Relaxed structures from a DFT study of these cases:
- the sublimation Al2(C3H7S)6(s) → Al2(C3H7S)6(g) (C3H7S has SMILES CC(C)[S-]); molecular crystal, 1 formula unit per primitive cell, an ordered model of a disordered crystal
- the sublimation 1/2 Al2(C3H7S)6(s) → AlC9H21S3(g) (C3H7S has SMILES CC(C)[S-]); molecular crystal, 1 formula unit per primitive cell, an ordered model of a disordered crystal
- solid Al2(C3H7S)6 (C3H7S has SMILES CC(C)[S-]); molecular crystal, 1 formula unit per primitive cell, an ordered model of a disordered crystal
- gaseous Al2(C3H7S)6 (C3H7S has SMILES CC(C)[S-]); 1 formula unit per primitive cell, an ordered model of a disordered crystal
- gaseous AlC9H21S3, the monomer of Al2(C3H7S)6 (C3H7S has SMILES CC(C)[S-]); 1 formula unit per primitive cell, an ordered model of a disordered crystal

They can include metastable forms, forms that only their symmetry keeps from distorting, and reference structures, such as a clean host or a free molecule. Many lattices were held, and may come from another functional.

The crystal (Al2(C3H7S)6), relaxed in rev-vdW-DF2 with the lattice free:
{"group": "P-1", "cell": {"a": 9.005, "b": 9.393, "c": 10.114, "alpha": 69.74, "beta": 88.85, "gamma": 61.52}, "sites": [["Al", "2i", 0.4192, 0.6501, 0.3498], ["C", "2i", 0.0494, 0.1176, 0.0804], ["C", "2i", 0.0689, 0.992, 0.2315], ["C", "2i", 0.0781, 0.9263, 0.6929], ["C", "2i", 0.1693, 0.4229, 0.3079], ["C", "2i", 0.2404, 0.4409, 0.9049], ["C", "2i", 0.2956, 0.186, 0.5559], ["C", "2i", 0.3145, 0.3251, 0.4356], ["C", "2i", 0.4248, 0.2976, 0.9217], ["C", "2i", 0.498, 0.8262, 0.9224], ["H", "2i", 0.0438, 0.4848, 0.3407], ["H", "2i", 0.0524, 0.232, 0.0841], ["H", "2i", 0.0682, 0.0224, 0.5884], ["H", "2i", 0.0748, 0.8345, 0.9837], ["H", "2i", 0.0756, 0.8733, 0.2264], ["H", "2i", 0.0787, 0.817, 0.6747], ["H", "2i", 0.1538, 0.0534, 0.0263], ["H", "2i", 0.1601, 0.3821, 0.9483], ["H", "2i", 0.1716, 0.2456, 0.5917], ["H", "2i", 0.1717, 0.3278, 0.2662], ["H", "2i", 0.1813, 0.5243, 0.2205], ["H", "2i", 0.1854, 0.5268, 0.7917], ["H", "2i", 0.2024, 0.8732, 0.7592], ["H", "2i", 0.2358, 0.5219, 0.9635], ["H", "2i", 0.2978, 0.09, 0.5156], ["H", "2i", 0.3667, 0.9328, 0.9117], ["H", "2i", 0.3998, 0.1154, 0.6485], ["H", "2i", 0.4222, 0.1148, 0.1226], ["H", "2i", 0.4297, 0.2203, 0.8588], ["H", "2i", 0.4402, 0.267, 0.4023], ["H", "2i", 0.4933, 0.7539, 0.8582], ["S", "2i", 0.2749, 0.922, 0.3396], ["S", "2i", 0.3097, 0.4871, 0.5067], ["S", "2i", 0.4427, 0.5983, 0.1515]]}

A free molecule (2 Al, 18 C, 42 H and 6 S atoms), relaxed in rev-vdW-DF2:
68
pbc="F F F"
H 3.552 1.561 -3.975
H 2.075 2.558 -4.098
H 1.971 0.893 -3.472
H 4.681 3.36 -2.562
H 3.922 3.913 -1.042
H 3.23 4.399 -2.611
H 2.523 2.501 4.9
H 3.787 1.41 4.271
H 2.135 0.795 4.534
H 2.814 3.611 1.303
H 4.198 3.118 2.317
H 2.916 4.158 3.001
H -3.552 -1.561 3.975
H -2.075 -2.558 4.098
H -1.971 -0.893 3.472
H -4.681 -3.36 2.562
H -3.922 -3.913 1.042
H -3.23 -4.399 2.611
H -2.814 -3.611 -1.303
H -4.198 -3.118 -2.317
H -2.916 -4.158 -3.001
H -2.523 -2.501 -4.9
H -3.787 -1.41 -4.271
H -2.135 -0.795 -4.534
H 4.087 -2.778 -0.181
H 3.787 -1.026 -0.255
H 3.636 -2.023 -1.733
H 2.16 -4.431 -0.384
H 1.691 -3.706 -1.945
H 0.494 -3.851 -0.623
H -4.087 2.778 0.181
H -3.787 1.026 0.255
H -3.636 2.023 1.733
H -2.16 4.431 0.384
H -1.691 3.706 1.945
H -0.494 3.851 0.623
H 3.329 1.547 -1.471
H 1.265 2.274 2.739
H -3.329 -1.547 1.471
H -1.265 -2.274 -2.739
H 1.809 -2.202 0.753
H -1.809 2.202 -0.753
S 1.21 2.736 -1.262
S 2.689 0.625 1.666
S -1.21 -2.736 1.262
S -2.689 -0.625 -1.666
S 0.952 -0.965 -1.149
S -0.952 0.965 1.149
C 2.592 1.8 -3.487
C 3.719 3.574 -2.068
C 2.718 1.667 4.206
C 3.114 3.313 2.319
C -2.592 -1.8 3.487
C -3.719 -3.574 2.068
C -3.114 -3.313 -2.319
C -2.718 -1.667 -4.206
C 3.46 -2 -0.646
C 1.549 -3.643 -0.854
C -3.46 2 0.646
C -1.549 3.643 0.854
C 2.837 2.329 -2.077
C 2.35 2.077 2.782
C -2.837 -2.329 2.077
C -2.35 -2.077 -2.782
C 1.996 -2.283 -0.329
C -1.996 2.283 0.329
Al 1.16 1.012 0.117
Al -1.16 -1.012 -0.117

A free molecule (2 Al, 18 C, 42 H and 6 S atoms), relaxed in rev-vdW-DF2:
68
pbc="F F F"
H -4.715 -1.597 -3.43
H -3.354 -2.445 -4.213
H -3.322 -0.669 -4.055
H -4.464 -3.037 -1.343
H -2.907 -3.102 -0.476
H -3.073 -3.91 -2.052
H 1.145 -2.423 4.417
H 0.563 -3.967 3.735
H -0.518 -2.554 3.779
H 3.134 -2.408 2.826
H 2.871 -2.54 1.063
H 2.604 -3.958 2.11
H 4.715 1.597 3.43
H 3.354 2.445 4.213
H 3.322 0.669 4.055
H 4.464 3.037 1.343
H 2.907 3.102 0.476
H 3.073 3.91 2.052
H -2.871 2.54 -1.063
H -2.604 3.958 -2.11
H -3.134 2.408 -2.826
H -1.145 2.423 -4.417
H -0.563 3.967 -3.735
H 0.518 2.554 -3.779
H -3.201 -1.4 3.52
H -2.586 -2.154 2.024
H -3.926 -0.966 1.95
H -2.69 1.054 4.018
H -3.415 1.542 2.462
H -1.743 2.027 2.867
H 3.926 0.966 -1.95
H 3.201 1.4 -3.52
H 2.586 2.154 -2.024
H 1.743 -2.027 -2.867
H 2.69 -1.054 -4.018
H 3.415 -1.542 -2.462
H -3.194 -0.869 -1.573
H 0.968 -1.353 2.166
H 3.194 0.869 1.573
H -0.968 1.353 -2.166
H -1.012 -0.362 2.785
H 1.012 0.362 -2.785
S -1.108 -1.696 -2.477
S -0.03 -3.225 0.936
S 1.108 1.696 2.477
S 0.03 3.225 -0.936
S -1.644 0.221 0.522
S 1.644 -0.221 -0.522
C -3.62 -1.603 -3.555
C -3.367 -3.021 -1.473
C 0.523 -2.872 3.625
C 2.499 -2.864 2.046
C 3.62 1.603 3.555
C 3.367 3.021 1.473
C -2.499 2.864 -2.046
C -0.523 2.872 -3.625
C -2.98 -1.222 2.454
C -2.482 1.216 2.948
C 2.98 1.222 -2.454
C 2.482 -1.216 -2.948
C -2.944 -1.745 -2.193
C 1.045 -2.452 2.253
C 2.944 1.745 2.193
C -1.045 2.452 -2.253
C -1.976 -0.084 2.334
C 1.976 0.084 -2.334
Al -0.324 -1.504 -0.408
Al 0.324 1.504 0.408

A free molecule (1 Al, 9 C, 21 H and 3 S atoms), relaxed in rev-vdW-DF2:
34
pbc="F F F"
H -3.172 -3.337 -2.502
H -1.687 -3.086 -3.458
H -2.814 -1.729 -3.193
H -1.818 -4.215 -0.531
H -0.509 -3.228 0.169
H -0.293 -3.984 -1.433
H -1.187 2.837 3.515
H -2.574 1.913 2.873
H -1.317 2.526 1.765
H -0.322 -0.705 4.49
H -1.973 -0.033 4.521
H -0.604 0.945 5.113
H 3.137 3.049 -2.915
H 1.851 3.783 -1.917
H 3.422 3.366 -1.183
H 3.745 0.597 -2.624
H 4.042 0.839 -0.878
H 2.887 -0.406 -1.426
H -2.307 -1.754 -0.753
H 0.363 0.985 2.793
H 1.367 1.372 -2.31
S -0.284 -1.041 -1.899
S -1.242 -0.495 1.724
S 1.367 1.718 0.096
Al -0.049 0.057 -0.023
C -2.367 -2.619 -2.728
C -1.02 -3.491 -0.768
C -1.494 2.093 2.76
C -0.912 0.211 4.351
C 2.667 3.047 -1.919
C 3.27 0.605 -1.628
C -1.619 -2.264 -1.446
C -0.711 0.8 2.957
C 2.157 1.645 -1.593

A free molecule (1 Al, 9 C, 21 H and 3 S atoms), relaxed in rev-vdW-DF2:
34
pbc="F F F"
H 3.51 -2.068 -2.268
H 2.194 -3.199 -1.842
H 2.654 -1.894 -0.715
H 2.351 -1.455 -4.448
H 0.669 -0.853 -4.434
H 1.006 -2.57 -4.091
H 2.549 3.044 3.445
H 3.399 3.057 1.877
H 3.31 1.551 2.828
H 1.216 3.978 0.76
H 0.429 3.944 2.364
H -0.313 3.086 0.989
H -3.096 -2.044 2.704
H -4.247 -0.716 2.402
H -4.453 -2.279 1.566
H -4.433 -1.132 -0.705
H -4.225 0.467 0.065
H -3.066 -0.087 -1.173
H 1.843 -0.179 -2.344
H 0.842 1.461 2.498
H -2.282 -1.907 0.354
S -0.164 -1.382 -1.683
S 1.87 1.102 0.325
S -1.613 0.151 1.463
Al 0.028 -0.038 0.031
C 2.526 -2.151 -1.776
C 1.373 -1.542 -3.947
C 2.755 2.454 2.537
C 0.645 3.348 1.461
C -3.707 -1.554 1.933
C -3.688 -0.411 -0.326
C 1.525 -1.227 -2.461
C 1.444 2.106 1.838
C -2.852 -1.061 0.77
